Relaxed structures from a DFT study of interstitial H at the intrinsic stacking fault on (111) in GaP (F-43m)

They can include metastable forms, forms that only their symmetry keeps from distorting, and reference structures, such as a clean host or a free molecule. Many lattices were held, and may come from another functional. Learned potentials proposed many of the starting structures, and made any amorphous part.

A periodic cell with the fault and a point defect at one site (96 Ga, 1 H and 96 P atoms, charge +1), relaxed in r2SCAN:
193
Lattice="11.5961 -6.695 0 0 13.3901 0 0 0 25.2799" pbc="T T T"
H 0.042 0.011 1.295
P 5.799 -3.348 2.355
P 9.659 -3.346 2.355
P 3.869 0.003 2.354
P 7.731 0 2.353
P 1.938 3.349 2.354
P 5.798 3.347 2.355
P 9.664 3.342 2.353
P 0 6.696 2.355
P 3.866 6.695 2.353
P 7.726 6.699 2.353
P 1.932 10.039 2.355
P 0.004 0.001 2.713
Ga 7.728 -4.461 3.156
Ga 2.015 -1.162 3.226
Ga 5.805 -1.118 3.15
Ga 9.663 -1.109 3.151
Ga 3.869 2.234 3.156
Ga 7.726 2.227 3.15
Ga 0.001 2.325 3.223
Ga 9.585 5.533 3.214
Ga 1.934 5.586 3.15
Ga 5.792 5.577 3.15
Ga 0.001 8.923 3.155
Ga 3.871 8.923 3.151
P 7.73 -4.463 5.516
P 5.801 -1.117 5.514
P 9.665 -1.114 5.514
P 3.868 2.232 5.516
P 7.73 2.231 5.513
P 1.934 5.581 5.514
P 5.798 5.578 5.513
P 0.001 8.925 5.515
P 3.868 8.926 5.514
P 1.952 -1.126 5.569
P 0.001 2.252 5.567
P 9.65 5.571 5.56
Ga 9.654 -5.573 6.322
Ga 3.888 -2.244 6.333
Ga 7.734 -2.229 6.306
Ga 1.944 1.122 6.324
Ga 5.8 1.113 6.306
Ga 9.662 1.116 6.306
Ga 0.001 4.487 6.332
Ga 3.865 4.466 6.306
Ga 7.714 4.453 6.329
Ga 1.936 7.811 6.306
Ga 5.798 7.808 6.306
Ga 0.001 11.147 6.322
P 9.662 -5.577 8.679
P 3.875 -2.236 8.685
P 7.733 -2.231 8.668
P 1.936 1.118 8.68
P 5.799 1.116 8.667
P 9.664 1.117 8.667
P 0.001 4.474 8.685
P 3.866 4.465 8.667
P 7.725 4.46 8.683
P 1.934 7.812 8.667
P 5.799 7.811 8.668
P 0.001 11.156 8.679
Ga 5.807 -3.351 9.47
Ga 9.664 -3.343 9.467
Ga 0.001 0.001 9.466
Ga 3.871 0 9.467
Ga 7.732 0.001 9.462
Ga 5.793 3.345 9.469
Ga 9.662 3.346 9.466
Ga 1.935 3.353 9.467
Ga 0.001 6.705 9.47
Ga 3.867 6.696 9.462
Ga 7.728 6.695 9.466
Ga 1.937 10.041 9.466
P 5.802 -3.347 11.841
P 9.664 -3.344 11.839
P 0.001 0.002 11.839
P 3.867 0.003 11.839
P 7.731 0.002 11.836
P 5.796 3.349 11.84
P 9.664 3.349 11.839
P 1.934 3.351 11.839
P 0.001 6.701 11.841
P 3.866 6.698 11.836
P 7.731 6.697 11.839
P 1.934 10.044 11.838
Ga 9.663 -5.576 12.63
Ga 3.867 -2.23 12.628
Ga 7.732 -2.228 12.632
Ga 1.934 1.119 12.63
Ga 5.799 1.117 12.631
Ga 9.662 1.119 12.632
Ga 0 4.467 12.628
Ga 3.865 4.467 12.631
Ga 7.73 4.465 12.628
Ga 1.935 7.814 12.632
Ga 5.798 7.812 12.632
Ga 0 11.16 12.63
P 9.663 -5.574 15.006
P 3.865 -2.226 15.002
P 7.731 -2.225 15.006
P 1.933 1.121 15.006
P 5.8 1.121 15.006
P 9.664 1.12 15.007
P 0 4.467 15.003
P 3.866 4.47 15.006
P 7.732 4.469 15.003
P 1.934 7.815 15.006
P 5.797 7.816 15.007
P 0 11.163 15.006
Ga 5.796 -3.341 15.788
Ga 9.663 -3.341 15.789
Ga 0 0.005 15.789
Ga 3.867 0.005 15.788
Ga 7.731 0.006 15.792
Ga 1.933 3.354 15.788
Ga 5.801 3.354 15.788
Ga 9.663 3.352 15.789
Ga 0.001 6.698 15.788
Ga 3.866 6.7 15.793
Ga 7.73 6.7 15.789
Ga 1.934 10.047 15.788
P 5.792 -3.34 18.153
P 9.662 -3.342 18.155
P -0.001 0.004 18.156
P 3.867 0.004 18.155
P 7.731 0.004 18.159
P 9.662 3.349 18.156
P 1.934 3.353 18.155
P 5.803 3.355 18.153
P 0 6.692 18.154
P 3.865 6.699 18.159
P 7.728 6.699 18.156
P 1.933 10.044 18.155
Ga 7.724 -4.456 18.925
Ga 1.935 -1.113 18.929
Ga 5.799 -1.111 18.941
Ga 9.662 -1.112 18.941
Ga 0 2.238 18.929
Ga 3.871 2.239 18.924
Ga 7.731 2.234 18.942
Ga 1.934 5.583 18.942
Ga 5.797 5.584 18.942
Ga 9.661 5.582 18.93
Ga 0 8.924 18.925
Ga 3.865 8.929 18.941
P 7.709 -4.448 21.293
P 1.937 -1.116 21.302
P 5.799 -1.112 21.313
P 9.662 -1.113 21.313
P -0.001 2.24 21.302
P 3.886 2.247 21.293
P 7.73 2.232 21.313
P 1.934 5.583 21.313
P 5.796 5.583 21.313
P 9.658 5.579 21.303
P -0.001 8.905 21.293
P 3.865 8.928 21.313
Ga 9.637 -5.562 22.036
Ga 1.957 1.133 22.036
Ga -0.001 11.132 22.037
Ga 3.87 -2.232 22.091
Ga 7.732 -2.225 22.102
Ga 5.8 1.115 22.102
Ga 9.659 1.117 22.101
Ga 0 4.472 22.092
Ga 3.864 4.47 22.102
Ga 7.725 4.462 22.092
Ga 1.936 7.812 22.102
Ga 5.794 7.81 22.101
P 9.608 -5.546 24.425
P 1.984 1.148 24.423
P -0.001 11.099 24.425
P 3.879 -2.238 24.463
P 7.734 -2.231 24.474
P 5.795 1.114 24.473
P 9.662 1.12 24.473
P 0 4.481 24.463
P 3.861 4.464 24.474
P 7.716 4.457 24.463
P 1.933 7.816 24.474
P 5.799 7.81 24.473
Ga 11.593 -6.693 24.681
Ga 5.809 -3.353 25.271
Ga 9.678 -3.317 25.268
Ga 3.881 -0.026 25.267
Ga 7.73 0.002 25.267
Ga 5.786 3.342 25.271
Ga 9.631 3.347 25.266
Ga 1.917 3.377 25.267
Ga 0 6.71 25.271
Ga 3.865 6.697 25.267
Ga 7.712 6.669 25.267
Ga 1.964 10.043 25.268

A periodic cell with the fault and a point defect at one site (96 Ga, 1 H and 96 P atoms, charge +1), relaxed in r2SCAN:
193
Lattice="11.5961 -6.695 0 0 13.3901 0 0 0 25.2799" pbc="T T T"
Ga 11.592 -6.689 0
Ga 5.801 -3.33 0
Ga 9.655 -3.343 0.001
Ga 7.737 0.006 0
Ga 11.593 0.016 0
Ga 9.673 3.352 0
Ga 7.735 6.71 -0.001
Ga 3.866 6.755 0.043
Ga 1.931 10.06 0
P 5.8 -3.34 2.36
P 9.663 -3.343 2.36
P 0.001 0.005 2.359
P 3.866 0.004 2.356
P 7.732 0.005 2.359
P 1.934 3.352 2.355
P 5.798 3.351 2.354
P 9.665 3.352 2.359
P -0.001 6.701 2.359
P 3.866 6.712 2.388
P 7.733 6.701 2.358
P 1.932 10.05 2.36
Ga 9.663 -1.112 3.149
Ga -0.001 2.236 3.149
Ga 3.866 2.234 3.146
Ga 7.733 2.236 3.148
Ga 9.665 5.583 3.149
Ga 7.731 -4.458 3.151
Ga 1.933 -1.11 3.15
Ga 5.8 -1.11 3.15
Ga 1.928 5.584 3.151
Ga 5.804 5.584 3.15
Ga 0.001 8.933 3.151
Ga 3.866 8.947 3.162
P 7.732 -4.461 5.512
P 1.934 -1.112 5.512
P 5.799 -1.113 5.512
P 9.664 -1.113 5.511
P 0.001 2.234 5.511
P 3.866 2.234 5.508
P 7.731 2.235 5.51
P 1.932 5.581 5.512
P 5.8 5.58 5.511
P 9.664 5.582 5.511
P 0.001 8.929 5.512
P 3.866 8.933 5.52
Ga 9.665 -5.577 6.298
Ga 3.866 -2.225 6.304
Ga 7.732 -2.229 6.299
Ga 1.934 1.119 6.299
Ga 5.799 1.118 6.299
Ga 9.664 1.118 6.298
Ga 0 4.465 6.3
Ga 3.866 4.465 6.298
Ga 7.733 4.465 6.299
Ga 1.933 7.813 6.299
Ga 5.8 7.812 6.299
Ga 0.001 11.161 6.299
P 9.665 -5.579 8.662
P 3.866 -2.23 8.665
P 7.732 -2.231 8.661
P 1.934 1.117 8.662
P 5.799 1.116 8.662
P 9.664 1.116 8.661
P 0 4.463 8.663
P 3.866 4.463 8.661
P 7.732 4.463 8.662
P 1.933 7.81 8.662
P 5.799 7.81 8.662
P 0 11.159 8.661
Ga 5.8 -3.348 9.45
Ga 9.664 -3.348 9.453
Ga 0.001 0 9.452
Ga 3.866 0.002 9.455
Ga 7.732 0 9.453
Ga 1.934 3.348 9.453
Ga 5.799 3.348 9.452
Ga 9.665 3.347 9.453
Ga 0 6.695 9.452
Ga 3.866 6.695 9.452
Ga 7.733 6.695 9.452
Ga 1.933 10.042 9.451
P 5.802 -3.35 11.826
P 9.664 -3.349 11.831
P 0.001 -0.001 11.83
P 3.867 -0.001 11.832
P 7.732 -0.001 11.83
P 1.934 3.346 11.83
P 5.799 3.347 11.83
P 9.665 3.346 11.831
P 0 6.693 11.829
P 3.866 6.694 11.83
P 7.733 6.693 11.829
P 1.931 10.04 11.827
Ga 9.664 -5.581 12.622
Ga 7.732 -2.233 12.621
Ga 1.932 1.115 12.621
Ga 5.8 1.115 12.621
Ga 9.665 1.114 12.622
Ga 0 4.462 12.62
Ga 3.866 4.462 12.62
Ga 7.732 4.462 12.62
Ga 1.933 7.809 12.618
Ga 5.8 7.808 12.618
Ga 0.001 11.157 12.621
Ga 3.866 11.152 12.611
P 7.733 -2.234 15.001
P 1.933 1.112 15.001
P 5.801 1.112 15.001
P 9.666 1.112 15.002
P 0 4.46 15
P 3.867 4.461 15.001
P 7.734 4.46 15
P 1.932 7.807 14.998
P 5.802 7.806 14.997
P 9.664 7.808 15.002
P 3.867 11.142 14.987
P 0.001 11.156 15.001
Ga 9.665 -3.351 15.786
Ga 3.867 -0.02 15.758
Ga 7.734 -0.004 15.786
Ga 1.932 3.346 15.78
Ga 5.802 3.346 15.78
Ga 9.666 3.344 15.786
Ga 0.002 6.691 15.785
Ga 3.867 6.695 15.775
Ga 7.733 6.69 15.785
Ga 1.933 10.037 15.782
Ga 5.802 10.036 15.782
Ga 0 13.387 15.786
P 3.867 -0.044 18.124
P 3.866 6.706 18.148
P 9.665 -3.351 18.156
P 7.736 -0.004 18.157
P 1.928 3.345 18.157
P 5.805 3.346 18.157
P 9.664 3.344 18.156
P 0.001 6.689 18.158
P 7.732 6.688 18.158
P 11.593 6.691 18.157
P 1.93 10.035 18.152
P 5.802 10.033 18.152
Ga 3.867 2.194 18.836
Ga 11.592 -4.47 18.943
Ga 5.811 -1.129 18.936
Ga 9.666 -1.123 18.946
Ga 7.738 2.224 18.942
Ga 1.946 5.585 18.92
Ga 5.786 5.586 18.921
Ga 9.663 5.572 18.946
Ga -0.001 8.922 18.939
Ga 3.866 8.935 18.944
Ga 7.734 8.922 18.939
Ga 1.923 12.262 18.936
P 3.869 1.895 21.198
P 7.757 -4.456 21.309
P 11.594 -4.461 21.314
P 5.818 -1.166 21.308
P 9.67 -1.114 21.316
P 7.733 2.233 21.314
P 11.573 2.242 21.309
P 1.88 5.633 21.304
P 5.848 5.634 21.306
P 9.657 5.579 21.316
P 3.865 8.931 21.315
P 1.916 12.232 21.309
H 3.905 3.227 21.681
Ga 7.755 -2.243 22.117
Ga 11.58 -2.241 22.136
Ga 1.856 1.041 22.132
Ga 5.878 1.031 22.129
Ga 9.663 1.112 22.117
Ga 7.746 4.455 22.136
Ga 11.575 4.455 22.117
Ga 9.666 7.805 22.118
Ga 1.908 7.873 22.12
Ga 5.824 7.874 22.121
Ga 3.865 11.155 22.118
Ga 3.862 5.018 22.307
P 9.666 -5.57 24.48
P 3.866 -2.225 24.48
P 7.732 -2.222 24.48
P 11.585 -2.218 24.488
P 1.935 1.121 24.484
P 5.798 1.12 24.481
P 9.663 1.125 24.479
P 7.743 4.477 24.488
P 1.929 7.828 24.485
P 5.803 7.828 24.485
P 0 11.168 24.48
P 3.865 4.496 24.553
Ga 3.867 0.001 25.277
Ga 1.902 3.352 25.275
Ga 5.829 3.351 25.274

A periodic cell with the fault and a point defect at one site (96 Ga, 1 H and 96 P atoms, charge +1), relaxed in r2SCAN:
193
Lattice="11.5961 -6.695 0 0 13.3901 0 0 0 25.2799" pbc="T T T"
P 5.804 -3.344 2.347
P 9.669 -3.342 2.344
P 0.006 0.004 2.345
P 3.873 0.004 2.346
P 7.737 0.004 2.346
P 1.939 3.354 2.346
P 5.817 3.359 2.331
P 9.672 3.351 2.342
P 0.006 6.7 2.347
P 3.871 6.7 2.346
P 7.737 6.702 2.342
P 1.94 10.046 2.343
Ga 7.738 -4.458 3.128
Ga 1.939 -1.114 3.123
Ga 5.806 -1.113 3.13
Ga 9.67 -1.111 3.128
Ga 0.004 2.237 3.123
Ga 3.887 2.245 3.1
Ga 7.741 2.236 3.124
Ga 1.938 5.585 3.13
Ga 5.806 5.587 3.124
Ga 9.668 5.582 3.118
Ga 0.008 8.932 3.128
Ga 3.872 8.931 3.128
P 7.741 -4.457 5.501
P 1.942 -1.116 5.501
P 5.808 -1.115 5.503
P 9.671 -1.111 5.5
P 0.004 2.241 5.501
P 7.745 2.237 5.496
P 3.91 2.258 5.467
P 1.938 5.589 5.503
P 5.809 5.59 5.496
P 9.659 5.577 5.492
P 0.01 8.933 5.501
P 3.872 8.932 5.5
Ga 1.973 1.14 6.179
Ga 3.879 -2.23 6.287
Ga 7.743 -2.227 6.292
Ga 5.82 1.116 6.279
Ga 9.674 1.12 6.283
Ga 0.007 4.475 6.287
Ga 3.876 4.484 6.279
Ga 7.728 4.463 6.289
Ga 11.59 4.475 6.263
Ga 1.942 7.82 6.292
Ga 5.806 7.819 6.283
Ga 9.669 7.801 6.263
P 2.229 1.287 8.542
P 11.579 4.395 8.647
P 9.595 7.832 8.647
P 3.867 -2.233 8.658
P 7.738 -2.236 8.662
P 11.594 -2.228 8.658
P 5.853 1.127 8.651
P 9.674 1.092 8.652
P 3.901 4.506 8.651
P 7.732 4.466 8.66
P 1.932 7.821 8.662
P 5.781 7.833 8.652
H 1.071 0.611 9.006
Ga 5.805 -3.34 9.468
Ga 9.667 -3.33 9.491
Ga 3.98 -0.026 9.474
Ga 7.756 -0.012 9.465
Ga 9.628 3.295 9.469
Ga 5.807 3.354 9.466
Ga 1.965 3.46 9.474
Ga 0.01 6.699 9.468
Ga 3.866 6.724 9.465
Ga 7.667 6.692 9.469
Ga 1.948 10.039 9.491
Ga 11.119 6.421 9.654
P 3.87 -0.007 11.834
P 7.725 -0.005 11.838
P 11.591 0 11.841
P 5.793 3.346 11.838
P 9.65 3.335 11.843
P 1.927 3.357 11.835
P 3.857 6.695 11.838
P 7.712 6.692 11.843
P 5.794 10.04 11.84
P 9.658 -3.348 11.855
P 11.555 6.673 11.911
P 1.929 10.04 11.855
Ga 7.72 -2.231 12.647
Ga 11.588 -2.227 12.648
Ga 1.948 1.126 12.612
Ga 5.8 1.119 12.643
Ga 9.654 1.104 12.647
Ga 3.867 4.465 12.643
Ga 7.721 4.459 12.647
Ga 1.927 7.804 12.647
Ga 5.782 7.81 12.647
Ga 3.865 11.151 12.648
Ga 11.583 4.42 12.676
Ga 9.618 7.823 12.676
P 7.723 -2.233 15.017
P 11.59 -2.233 15.016
P 1.92 1.11 14.989
P 5.792 1.115 15.012
P 9.656 1.111 15.016
P 3.859 4.461 15.012
P 7.724 4.461 15.016
P 11.588 4.451 15.035
P 1.926 7.807 15.017
P 5.788 7.809 15.016
P 9.647 7.812 15.035
P 3.86 11.156 15.016
Ga 9.655 -3.342 15.815
Ga 3.857 0 15.799
Ga 7.723 -0.002 15.809
Ga 11.589 -0.001 15.81
Ga 1.926 3.343 15.799
Ga 5.791 3.345 15.807
Ga 9.65 3.339 15.816
Ga 3.858 6.692 15.809
Ga 7.715 6.69 15.816
Ga 11.587 6.692 15.803
Ga 1.932 10.035 15.815
Ga 5.792 10.04 15.81
P 11.595 -6.695 18.164
P 9.66 -3.346 18.173
P 3.86 0.001 18.161
P 7.726 0 18.169
P 11.592 -0.001 18.17
P 1.93 3.344 18.161
P 5.794 3.347 18.168
P 9.658 3.345 18.174
P 3.862 6.693 18.169
P 7.725 6.694 18.174
P 1.931 10.041 18.173
P 5.794 10.042 18.17
Ga 11.594 -4.463 18.955
Ga 1.931 -1.116 18.955
Ga 5.793 -1.115 18.953
Ga 9.66 -1.114 18.959
Ga 3.862 2.231 18.954
Ga 7.726 2.231 18.959
Ga 11.594 2.231 18.958
Ga 1.93 5.576 18.952
Ga 5.794 5.577 18.959
Ga 9.662 5.579 18.953
Ga 3.864 8.924 18.959
Ga 7.728 8.927 18.958
P 7.731 -4.462 21.321
P 1.934 -1.114 21.319
P 5.797 -1.114 21.317
P 9.663 -1.114 21.322
P 0.001 2.233 21.319
P 3.865 2.233 21.318
P 7.73 2.232 21.322
P 1.932 5.579 21.317
P 5.797 5.58 21.322
P 9.666 5.582 21.317
P 0 8.928 21.321
P 3.866 8.927 21.322
Ga 9.665 -5.577 22.104
Ga 3.866 -2.23 22.105
Ga 7.73 -2.229 22.105
Ga 1.934 1.118 22.105
Ga 5.798 1.116 22.105
Ga 9.664 1.118 22.106
Ga 0.001 4.465 22.105
Ga 3.865 4.464 22.105
Ga 7.734 4.466 22.101
Ga 1.934 7.811 22.105
Ga 5.799 7.811 22.107
Ga 0.002 11.16 22.104
P 9.668 -5.575 24.471
P 3.87 -2.229 24.472
P 7.734 -2.228 24.472
P 1.937 1.119 24.473
P 5.801 1.118 24.472
P 9.667 1.119 24.473
P 0.003 4.467 24.472
P 3.868 4.467 24.471
P 7.739 4.469 24.467
P 1.936 7.813 24.472
P 5.801 7.814 24.473
P 0.005 11.162 24.471
Ga 5.807 3.354 25.244
Ga 5.803 -3.344 25.256
Ga 9.667 -3.344 25.254
Ga 0.005 0.004 25.254
Ga 3.87 0.002 25.255
Ga 7.734 0.003 25.256
Ga 1.936 3.352 25.255
Ga 9.669 3.351 25.253
Ga 0.004 6.699 25.256
Ga 3.869 6.698 25.256
Ga 7.735 6.7 25.253
Ga 1.937 10.045 25.253

A periodic cell with the fault and a point defect at one site (96 Ga, 1 H and 96 P atoms, charge +1), relaxed in r2SCAN:
193
Lattice="11.5961 -6.695 0 0 13.3901 0 0 0 25.2799" pbc="T T T"
P 5.798 -3.348 2.344
P 9.641 -3.333 2.323
P 3.87 -0.001 2.334
P 7.732 0.002 2.345
P 11.595 0.002 2.344
P 9.664 3.347 2.344
P 1.933 3.355 2.333
P 5.821 3.362 2.323
P 3.867 6.697 2.345
P 7.729 6.698 2.344
P 11.591 6.694 2.333
P 1.933 10.018 2.323
Ga 11.57 -4.447 3.066
Ga 5.804 -1.117 3.124
Ga 9.664 -1.11 3.133
Ga 3.892 2.248 3.066
Ga 7.735 2.23 3.133
Ga 11.593 2.231 3.133
Ga 1.933 5.587 3.124
Ga 5.798 5.585 3.133
Ga 9.658 5.577 3.124
Ga 3.869 8.927 3.133
Ga 7.728 8.926 3.133
Ga 1.933 12.246 3.067
P 7.734 -4.463 5.504
P 11.544 -4.43 5.455
P 5.814 -1.122 5.496
P 9.668 -1.115 5.505
P 7.73 2.232 5.505
P 3.92 2.265 5.454
P 1.935 5.597 5.496
P 5.797 5.58 5.505
P 9.651 5.573 5.496
P 0.001 8.931 5.504
P 3.868 8.932 5.505
P 1.934 12.214 5.455
Ga 1.934 1.117 5.706
Ga 3.899 -2.231 6.299
Ga 7.744 -2.236 6.304
Ga 5.817 1.092 6.299
Ga 9.665 1.118 6.298
Ga 0.017 4.494 6.3
Ga 3.853 4.493 6.299
Ga 7.722 4.459 6.303
Ga 11.567 4.463 6.298
Ga 1.935 7.826 6.304
Ga 5.8 7.813 6.298
Ga 9.647 7.787 6.298
H 1.965 1.147 7.597
P 9.662 -5.572 8.664
P 7.734 -2.23 8.667
P 11.595 -2.228 8.666
P 5.805 1.123 8.665
P 9.666 1.118 8.662
P 3.874 4.467 8.665
P 7.733 4.466 8.667
P 1.935 7.814 8.667
P 5.801 7.813 8.662
P 0.005 11.155 8.664
P 3.867 11.156 8.665
P 1.939 1.121 9.014
Ga 5.805 -3.351 9.466
Ga 9.663 -3.342 9.474
Ga 3.949 -0.043 9.535
Ga 7.74 0.001 9.466
Ga 9.662 3.345 9.465
Ga 1.937 3.442 9.538
Ga 5.805 3.353 9.475
Ga 0 6.704 9.467
Ga 3.871 6.704 9.466
Ga 7.727 6.696 9.466
Ga 11.521 6.653 9.527
Ga 1.936 10.04 9.474
P 5.801 -3.347 11.839
P 9.667 -3.346 11.845
P 7.735 0.001 11.839
P 5.799 3.348 11.846
P 9.665 3.348 11.839
P 0.001 6.699 11.84
P 3.868 6.699 11.839
P 7.732 6.696 11.839
P 1.935 10.046 11.845
P 3.884 -0.008 11.889
P 1.935 3.369 11.89
P 11.584 6.689 11.883
Ga 7.732 -2.23 12.64
Ga 9.665 1.118 12.639
Ga 7.734 4.465 12.64
Ga 1.935 7.812 12.64
Ga 5.8 7.812 12.639
Ga 9.651 -5.573 12.657
Ga 11.585 -2.218 12.66
Ga 1.935 1.118 12.655
Ga 5.816 1.122 12.66
Ga 3.88 4.477 12.66
Ga 11.595 4.45 12.657
Ga 3.871 11.143 12.66
P 9.66 -5.575 15.024
P 7.73 -2.23 15.013
P 11.592 -2.227 15.026
P 1.933 1.117 15.022
P 5.803 1.12 15.026
P 9.664 1.117 15.011
P 3.871 4.467 15.026
P 7.733 4.465 15.012
P 1.933 7.81 15.013
P 5.799 7.812 15.011
P 0.001 11.154 15.024
P 3.867 11.154 15.026
Ga 5.802 -3.35 15.808
Ga 9.659 -3.344 15.812
Ga 3.869 -0.001 15.806
Ga 7.735 0 15.808
Ga 9.662 3.346 15.807
Ga 1.933 3.352 15.806
Ga 5.804 3.352 15.813
Ga -0.001 6.701 15.808
Ga 3.867 6.7 15.808
Ga 7.728 6.695 15.807
Ga 11.593 6.694 15.806
Ga 1.933 10.038 15.812
P 11.595 -6.694 18.167
P 5.798 -3.348 18.169
P 9.661 -3.346 18.172
P 3.864 0.001 18.167
P 7.731 0 18.168
P 11.595 0.002 18.169
P 1.932 3.348 18.167
P 5.799 3.349 18.172
P 9.662 3.347 18.168
P 3.865 6.697 18.169
P 7.729 6.695 18.168
P 1.932 10.041 18.172
Ga 5.798 -1.115 18.95
Ga 1.932 5.58 18.95
Ga 9.662 5.579 18.95
Ga 11.595 -4.462 18.952
Ga 1.932 -1.116 18.952
Ga 9.663 -1.114 18.955
Ga 3.865 2.232 18.952
Ga 7.731 2.231 18.955
Ga 11.594 2.232 18.955
Ga 5.797 5.581 18.955
Ga 3.865 8.927 18.955
Ga 7.729 8.926 18.955
P 7.728 -4.463 21.319
P 11.594 -4.463 21.317
P 1.931 -1.115 21.317
P 5.795 -1.115 21.314
P 9.661 -1.115 21.319
P 3.864 2.232 21.317
P 7.73 2.232 21.319
P 11.594 2.231 21.319
P 1.931 5.578 21.314
P 5.797 5.581 21.319
P 9.663 5.58 21.314
P 3.864 8.926 21.319
Ga 9.661 -5.579 22.098
Ga 3.864 -2.231 22.098
Ga 7.727 -2.229 22.097
Ga 11.595 -2.231 22.098
Ga 1.932 1.117 22.099
Ga 5.798 1.116 22.098
Ga 9.662 1.117 22.103
Ga 3.864 4.465 22.099
Ga 7.732 4.466 22.098
Ga 11.594 4.463 22.098
Ga 1.932 7.809 22.098
Ga 5.797 7.811 22.103
P 9.66 -5.578 24.466
P 7.723 -2.227 24.464
P 11.593 -2.229 24.466
P 1.932 1.117 24.467
P 5.799 1.117 24.466
P 9.662 1.117 24.471
P 3.866 4.466 24.466
P 7.736 4.468 24.464
P 11.594 4.462 24.466
P 1.932 7.804 24.465
P 5.797 7.811 24.471
P 3.865 11.157 24.466
Ga 9.656 -3.343 25.235
Ga 3.867 0 25.241
Ga 1.932 3.351 25.241
Ga 5.804 3.352 25.235
Ga 11.593 6.695 25.241
Ga 1.932 10.036 25.235
Ga 5.796 -3.348 25.252
Ga 7.731 0.002 25.253
Ga 11.594 0.001 25.252
Ga 9.663 3.347 25.253
Ga 3.866 6.696 25.253
Ga 7.729 6.697 25.253
